Relaxed structures from a DFT study of interstitial H near the interface of Hf0.5Zr0.5O2/SiO2 on Si(001)

They can include metastable forms and reference structures, such as a clean host or a free molecule. Learned potentials proposed many of the starting structures, and made any amorphous part.

A periodic cell (H9Hf34O260Si244Zr32, charge -1), relaxed in HSE06:
579
Lattice="10.8885 10.8885 0 -10.8885 10.8885 0 1.0861 -0.355 38.0228" pbc="T T T"
O -8.026 13.617 0.181
O 2.861 13.617 0.173
O -2.565 18.994 0.217
O -2.56 8.105 0.256
Si -1.42 9.259 0.302
Si -6.852 14.744 0.303
Si 4.04 14.739 0.305
Si -1.426 20.151 0.255
Si 1.607 1.724 0.433
Si 2.025 7.061 0.379
Si -6.77 9.383 0.435
Si 4.12 9.404 0.446
Si 1.602 12.616 0.419
Si 2.008 17.942 0.383
Si -3.675 6.959 0.529
Si -3.686 17.856 0.496
Si -1.708 3.563 0.616
Si -3.379 12.683 0.595
Si 7.508 12.666 0.552
Si -1.707 14.461 0.628
Si 0.246 19.041 1.545
Si 0.257 8.14 1.562
Si -8.047 10.939 1.628
Si 2.834 10.949 1.635
Si 3.031 5.464 1.729
Si -2.404 10.904 1.736
Si 8.486 10.901 1.711
Si -5.212 13.672 1.674
Si 5.684 13.659 1.659
Si 3.029 16.349 1.726
Si -2.564 5.37 1.821
Si -5.247 8.188 1.762
Si 5.643 8.192 1.756
Si -2.576 16.275 1.806
Si 0.105 2.759 1.859
Si 0.107 13.647 1.858
Si -1.089 6.785 3.008
Si -9.355 9.534 2.997
Si 1.537 9.533 3.008
Si -6.611 12.266 2.986
Si 4.28 12.27 2.986
Si -1.097 17.686 2.995
Si 1.561 4.158 3.071
Si -6.545 6.798 3.134
Si 4.347 6.803 3.134
Si -3.852 9.568 3.06
Si 7.042 9.572 3.05
Si 1.564 15.045 3.072
Si -1.103 1.288 3.19
Si -3.958 4.094 3.164
Si -1.098 12.182 3.201
Si -3.959 14.999 3.165
Si -2.533 2.701 4.441
Si -7.975 8.191 4.385
Si -2.476 8.159 4.375
Si 2.919 8.192 4.393
Si -5.255 10.915 4.39
Si 5.637 10.915 4.387
Si -7.958 13.628 4.378
Si -2.535 13.599 4.439
Si 2.935 13.631 4.382
Si 0.216 16.379 4.438
Si -2.476 19.055 4.371
Si -5.24 5.461 4.536
Si 0.221 5.483 4.451
Si -10.626 10.836 4.49
Si 0.262 10.835 4.501
Si -5.241 16.358 4.54
Si -1.152 4.086 5.776
Si 4.254 4.081 5.8
Si -3.827 6.831 5.803
Si 1.575 6.844 5.783
Si -6.603 9.543 5.76
Si -1.148 9.495 5.797
Si 4.293 9.545 5.763
Si 6.988 12.25 5.783
Si -9.28 12.259 5.784
Si -3.903 12.254 5.779
Si 1.612 12.261 5.788
Si -1.152 14.984 5.771
Si 4.257 14.971 5.807
Si -3.825 17.726 5.802
Si 1.571 17.737 5.777
Si -1.143 20.388 5.792
Si 0.218 2.725 7.131
Si 2.917 5.471 7.135
Si -5.226 8.19 7.132
Si 5.669 8.192 7.136
Si -2.524 10.887 7.109
Si 8.374 10.886 7.111
Si -5.25 13.618 7.135
Si 0.217 13.62 7.126
Si 5.645 13.618 7.141
Si 2.914 16.367 7.131
Si -2.492 5.446 7.164
Si 0.211 8.156 7.165
Si -7.936 10.906 7.157
Si 2.959 10.908 7.16
Si -2.492 16.34 7.161
Si 0.213 19.051 7.162
Si -1.167 1.363 8.477
Si -3.883 4.083 8.5
Si 1.567 4.112 8.485
Si -6.591 6.813 8.489
Si -1.142 6.806 8.534
Si 4.302 6.81 8.486
Si -9.314 9.533 8.499
Si -3.864 9.55 8.493
Si 1.578 9.528 8.493
Si 7.041 9.546 8.494
Si -6.574 12.266 8.517
Si -1.17 12.254 8.465
Si 4.321 12.269 8.522
Si -3.889 14.973 8.488
Si 1.563 15.012 8.479
Si -1.139 17.701 8.529
Si 2.958 2.782 9.833
Si 0.171 10.87 9.813
Si 11.062 10.873 9.832
Si -2.543 13.597 9.842
Si 2.957 13.685 9.822
Si -5.238 5.449 9.859
Si 0.218 5.439 9.877
Si 5.654 5.447 9.857
Si -7.934 8.183 9.858
Si -2.526 8.18 9.866
Si 2.96 8.181 9.853
Si 8.377 8.179 9.875
Si -5.199 10.912 9.864
Si 5.711 10.912 9.857
Si 8.357 13.599 9.859
Si 0.213 16.338 9.877
Si 1.564 12.277 11.044
Si 1.567 1.384 11.076
Si -1.19 4.09 11.198
Si -3.902 6.826 11.214
Si 1.592 6.816 11.207
Si 7 6.816 11.211
Si -6.534 9.536 11.2
Si -1.186 9.542 11.244
Si 4.378 9.53 11.18
Si -1.209 14.983 11.175
Si 1.587 17.712 11.215
Si 4.321 4.103 11.262
Si 9.712 9.541 11.266
Si -3.866 12.249 11.275
Si 7.032 12.246 11.283
Si 4.315 15 11.265
Si 0.19 2.665 12.443
Si -7.923 10.974 12.408
Si 2.994 10.992 12.351
Si 0.165 13.549 12.395
Si 0.217 8.175 12.547
Si -2.541 5.481 12.561
Si 2.973 5.512 12.597
Si -5.212 8.182 12.637
Si 5.702 8.178 12.626
Si 5.673 13.618 12.645
Si -2.546 16.352 12.571
Si 2.963 16.408 12.605
Si 0.226 19.065 12.58
Si -2.565 10.848 12.677
Si 8.336 10.853 12.698
Si -5.207 13.623 12.655
Si 1.546 4.055 13.727
Si 1.689 9.616 13.654
Si 1.52 14.92 13.677
Si -9.223 9.609 13.758
Si -1.156 6.838 13.927
Si -6.608 12.211 13.923
Si -1.115 12.227 13.883
Si 4.273 12.203 13.918
Si 9.792 12.219 13.922
Si -1.152 17.706 13.926
Si 4.277 6.904 14.03
Si -3.871 15.013 14.026
Si 7.013 15.021 13.987
Si -6.649 6.931 14.059
Si -3.882 9.484 14.147
Si 7.014 9.478 14.152
Si 2.593 13.393 15.047
Si 0.053 16.063 15.049
Si 2.637 2.525 15.086
Si 0.044 5.201 15.062
Si 3.274 8.759 15.135
Si 0.551 11.062 15.058
Si 0.56 0.195 15.174
Si -2.168 2.988 15.155
Si -7.604 8.805 15.24
Si -5.78 10.418 15.224
Si 5.087 10.392 15.209
Si -2.161 13.855 15.188
Si -5.037 5.756 15.289
Si 5.868 5.762 15.338
Si 8.259 7.847 15.475
Si -2.656 7.851 15.475
O 1.566 1.405 15.59
O -1.059 4.105 15.638
O 1.545 12.252 15.581
O -1.04 14.97 15.646
O -3.834 6.762 15.728
O 7.074 6.771 15.765
H 0.855 16.678 16.128
H 0.801 5.83 16.164
O 3.077 3.285 16.447
O 0.221 10.136 16.37
O 3.004 14.261 16.354
O -2.708 13.1 16.525
O 8.149 13.115 16.475
O 2.436 8.58 16.557
H -5.494 10.849 16.622
H 5.344 10.809 16.616
O 0.329 21.175 16.587
O -8.359 8.739 16.723
O 5.149 16.245 16.695
O 5.166 5.389 16.755
O -2.039 8.08 16.986
O -1.948 18.987 16.952
Si 1.216 9.303 17.363
Si 1.306 20.311 17.576
Si 2.594 14.295 17.92
Si 2.587 3.4 17.988
O 1.075 4.035 18.038
O -0.91 5.913 18.036
Si -2.995 13.62 18.035
Si 7.882 13.597 17.995
O -4.408 14.407 17.956
O 6.502 14.437 17.958
O -0.794 16.829 17.98
O 0.324 8.207 18.128
O 1.089 14.905 18.1
Si 5.335 15.537 18.126
Si -1.126 7.507 18.214
Si -5.551 15.531 18.175
Si -1.06 18.411 18.201
O 0.369 19.165 18.217
O 1.86 10.298 18.432
O 2.671 12.786 18.449
O -1.633 3.449 18.469
O -1.643 14.413 18.478
O 3.836 4.219 18.647
Si -0.383 4.495 18.643
O 3.843 15.09 18.6
O 2.593 1.951 18.669
Si -0.365 15.418 18.665
O -8.947 10.322 18.758
O 7.515 12.332 18.893
O -3.307 12.397 19.01
O -4.958 5.623 19.27
O 5.965 5.559 19.349
Si 2.019 11.618 19.327
Si -8.868 11.691 19.639
O -1.818 18.616 19.635
O -1.799 7.831 19.676
O 0.565 12.203 19.802
O 0.509 1.267 20.033
O -4.17 10.123 20.005
O 6.631 10.09 19.973
O -0.131 4.697 20.212
Si 7.483 11.443 20.23
O -0.178 15.65 20.242
Si -3.284 11.464 20.319
O -1.691 11.16 20.558
O 9.054 11.164 20.559
O 2.899 11.257 20.609
Si -4.47 5.285 20.783
Si -4.505 16.099 20.885
O -3.012 4.654 21.021
O -7.986 11.532 20.971
Si -0.399 11.964 21.06
O -3.055 15.442 21.132
Si -0.575 1.04 21.187
Si -1.611 18.878 21.234
Si -1.667 8.075 21.282
Hf 6.007 8.767 21.302
Hf -4.897 8.871 21.327
O -4.486 6.763 21.459
O 6.935 12.202 21.545
O -5.626 15.096 21.511
O 5.381 15.144 21.475
O -0.418 19.837 21.548
O 6.373 6.684 21.57
O 4.113 8.308 21.61
O 3.255 5.853 21.73
O -0.559 9.08 21.739
O -3.776 12.129 21.686
O 3.243 16.585 21.747
Zr -1.151 4.494 21.829
O 3.13 13.862 21.755
O -6.721 8.212 21.949
O -0.798 13.316 21.921
Zr -1.169 15.414 21.878
O -0.948 2.425 22.02
O 7.936 8.546 22.01
O -1.514 6.66 22.109
O -3.037 8.638 22.06
Si 3.93 15.169 22.148
O -1.485 17.499 22.136
O 1.588 7.816 22.219
O 1.598 18.576 22.212
O 2.862 3.231 22.289
Si 3.886 4.474 22.288
O 0.494 11.289 22.267
Si 3.088 7.332 22.38
Hf 2.794 11.967 22.44
Si 3.049 18.031 22.431
O 10.913 11.159 22.478
O -5.513 10.329 22.594
O 5.827 9.974 22.819
Hf -7.701 11.994 22.898
O 0.386 4.795 23.166
Zr 0.734 9.3 23.207
Zr 0.727 20.12 23.161
Zr -3.318 6.736 23.344
O 0.382 15.693 23.275
Zr 7.571 6.797 23.427
O -8.285 9.993 23.352
O 2.619 10.082 23.45
Hf 6.633 11.79 23.44
Hf -4.332 11.807 23.577
O 4.467 11.898 23.552
O -5.963 12.898 23.609
O 1.581 13.015 23.66
O 1.573 1.83 23.769
O -4.445 5.152 23.835
O 3.827 15.252 23.838
O -4.451 16.057 23.835
O 3.822 4.737 23.926
O -2.049 4.911 23.909
O 3.431 7.384 24.033
Hf -0.406 12.59 24.001
O -2.467 12.976 24.035
O -2.057 15.839 24
Hf -0.453 1.529 24.113
O -5.023 7.668 24.087
O 3.362 17.992 24.092
Hf 1.875 3.847 24.225
Zr -6.433 9.223 24.157
O 5.967 7.745 24.263
O 8.394 12.737 24.279
O 6.033 13.478 24.273
Zr 4.428 9.678 24.386
Hf 1.823 14.869 24.434
Zr -0.451 6.085 24.683
O 0.623 18.735 24.716
O -2.146 7.506 24.776
O 0.565 7.941 24.759
O -0.172 10.777 24.77
Zr -0.509 16.988 24.824
O -4.64 10.176 24.888
O 10.656 10.603 24.882
O -2.113 18.418 24.904
Hf 5.032 6.077 25.038
Zr -3.416 14.597 25.012
Zr 7.494 14.613 24.988
Hf 5.027 16.821 25.041
O -7.153 11.301 25.165
O 0.148 3.099 25.348
O 6.249 10.685 25.26
O 1.4 5.559 25.377
O 0.137 13.945 25.427
O -4.317 12.588 25.599
Zr 4.492 13.088 25.58
O 1.316 16.418 25.641
O 3.735 11.161 25.752
O 2.733 3.032 25.949
O -5.305 14.985 25.892
Hf 2.11 7.354 26.044
O -7.199 8.767 26.034
O 2.72 13.891 26.023
Zr -6.277 13.151 26.075
O 5.592 15.039 26.078
Hf 2.146 18.236 26.116
O 3.694 8.744 26.16
O -4.177 6.374 26.325
O 6.75 6.184 26.377
O -2.211 9.778 26.486
O -1.09 6.029 26.554
O 3.706 6.114 26.612
O 3.732 16.933 26.574
O -1.112 16.863 26.689
Hf -2.557 7.644 26.795
O 8.539 9.773 26.798
Hf -0.309 10.467 26.848
Zr -4.036 10.648 26.762
Hf 8.288 7.559 26.913
Hf 10.464 10.415 26.905
Zr -7.861 10.456 26.949
O -2.884 14.559 26.92
O 1.485 0.779 26.973
O -2.982 3.613 26.964
O 1.248 20.004 26.966
O -0.928 1.464 27.128
O 1.314 9.082 27.097
O 1.525 11.607 27.118
Hf 0.99 2.711 27.222
Zr 6.661 10.54 27.223
O -0.899 12.346 27.153
O 5.321 12.41 27.275
Hf 0.991 13.54 27.338
Zr 3.035 10.257 27.366
O -6.061 11.491 27.449
O 6.528 8.538 27.618
O -4.28 8.839 27.663
Zr -4.328 5.04 27.884
Zr -4.407 15.654 27.871
O 1.418 6.645 27.989
O -0.971 7.985 28.077
O -5.814 14.006 28.07
O -0.919 18.784 28.144
O -0.462 3.917 28.233
O 1.935 17.8 28.153
O -3.515 11.918 28.261
O -0.484 14.783 28.308
O 2.329 3.782 28.396
Hf -2.012 13.379 28.439
O -2.758 6.18 28.512
Hf 8.919 13.395 28.468
O 2.312 14.652 28.458
Zr 3.145 5.676 28.571
O 7.375 11.903 28.57
Zr 3.415 16.415 28.616
O -2.871 16.947 28.61
Hf -0.785 5.886 28.68
O 4.821 10.09 28.728
O 4.949 14.847 28.651
Hf -0.942 16.72 28.839
O 5.202 6.036 28.939
O -5.656 6.534 28.882
H 3.471 7.703 28.923
O -8.078 9.675 28.943
O -0.407 10.365 28.946
O 10.631 10.333 28.99
Zr 0.841 19.39 29.073
Zr 0.647 8.553 29.161
Zr 5.705 13.1 29.169
Hf 5.498 8.032 29.28
Zr -5.2 12.555 29.319
O 0.952 1.885 29.446
O 2.29 9.954 29.367
Hf -5.066 8.388 29.496
O 0.952 12.778 29.495
O -3.626 14.287 29.47
O 7.366 14.429 29.479
O -5.451 10.466 29.853
O 3.929 12.411 29.929
O -7.143 12.354 29.966
O 0.111 6.927 30.241
O 0.196 17.808 30.214
Hf 2.402 2.964 30.275
O 7.137 8.221 30.341
Hf 2.413 13.847 30.33
O -1.645 12.767 30.352
O 9.328 12.815 30.379
O 2.889 5.105 30.458
O -3.485 8.17 30.526
O 2.934 15.992 30.497
Hf -7.335 10.336 30.616
Hf 3.643 10.455 30.591
Zr -0.037 11.394 30.678
Zr 10.897 11.405 30.677
O -1.348 15.538 30.847
O -1.301 4.637 30.853
O -6.475 8.47 30.994
O 4.581 8.718 31.021
O 0.976 20.241 30.984
O 0.51 9.36 31.09
O -5.048 13.393 31.337
O 5.886 13.51 31.348
Zr -2.985 14.143 31.471
Zr 7.966 14.192 31.506
O 2.055 11.785 31.644
O 1.99 0.847 31.709
O 1.103 3.656 31.745
O 1.071 14.6 31.734
Si 7.627 8.458 31.849
O 3.534 3.394 32.149
Si -0.26 4.463 32.051
O 9.125 7.952 32.073
Si -3.168 8.408 32.085
Si -0.307 15.388 32.058
O -3.762 5.001 32.218
O 3.507 14.259 32.201
O -3.805 15.847 32.168
Hf 0.224 18.757 32.188
O 2.426 7.251 32.294
Hf 0.199 7.814 32.299
O 7.423 10.017 32.256
O -1.77 7.752 32.435
O -3.304 9.981 32.388
O 9.868 10.983 32.362
O 2.39 18.108 32.369
Zr 2.552 5.201 32.544
O -0.948 11.192 32.475
Si -6.041 13.499 32.62
Si 4.875 13.525 32.613
Zr 2.503 16.092 32.565
O 0.397 5.769 32.73
O -3.112 12.635 32.743
O 7.826 12.627 32.707
O 0.314 16.717 32.719
O 6.533 7.639 32.821
O -7.642 9.854 32.814
O 3.187 9.877 32.755
O -4.409 7.656 32.917
O 4.753 6.008 33.008
Hf -6.823 7.962 33.044
Hf 4.072 8.004 33.009
Si 8.379 11.141 32.96
Si -2.447 11.203 33.046
O -6.613 12.036 33.044
O 4.332 12.014 32.957
Si -8.111 11.376 33.104
Si 2.798 11.412 33.064
O 4.752 16.855 33.07
O -1.068 3.575 33.182
Si -4.494 5.988 33.227
Si 6.402 5.998 33.161
O -1.085 14.478 33.186
O -5.455 14.234 33.956
O 5.458 14.225 33.965
O 0.243 19.598 33.995
O 0.289 8.719 34.064
O 1.94 0.791 34.417
O 1.961 11.731 34.369
O 2.494 5.266 34.507
O 2.435 16.123 34.527
O -3.701 5.881 34.649
O 7.185 5.876 34.591
O 8.188 10.932 34.583
O -2.652 10.982 34.658
Si -0.884 3.421 34.831
Si -0.888 14.337 34.835
O 3.449 7.687 34.886
O 3.423 18.54 34.92
O 0.643 2.891 35.205
O 0.638 13.793 35.203
O 8.831 13.345 35.337
O -1.638 18.356 35.343
O -1.272 4.88 35.401
O -1.594 7.442 35.411
O -2.07 13.4 35.376
O 3.507 13.448 35.444
O -1.267 15.804 35.391
Si -0.148 19.037 35.438
Si 1.972 1.955 35.55
O 3.492 2.557 35.453
Si 2.5 6.517 35.523
Si -0.113 8.14 35.498
Si 1.978 12.866 35.534
Si -5.774 13.712 35.477
Si 5.13 13.7 35.481
Si 2.448 17.386 35.532
Si -2.394 6.051 35.602
Si 7.815 12.109 35.625
O -4.682 12.498 35.639
O 6.211 12.474 35.627
Si -2.413 16.956 35.564
Si -3.076 12.158 35.672
O 0.94 17.907 35.822
O 0.99 7.014 35.851
O -0.07 9.225 36.737
O -5.453 14.711 36.73
O 5.455 14.697 36.732
O -0.099 20.12 36.685
O 1.891 1.252 37.01
O 2.936 5.94 36.983
O 1.897 12.147 36.988
O 2.864 16.813 37
O -3.008 5.982 37.105
O 8.165 11.654 37.131
O -3.033 16.897 37.067
H -5.034 9.595 37.248
O -2.741 11.693 37.175
H -0.136 3.653 37.319
H 5.853 9.624 37.26
H -0.144 14.531 37.322
O -6.771 7.9 37.995
O 4.114 7.927 38.003
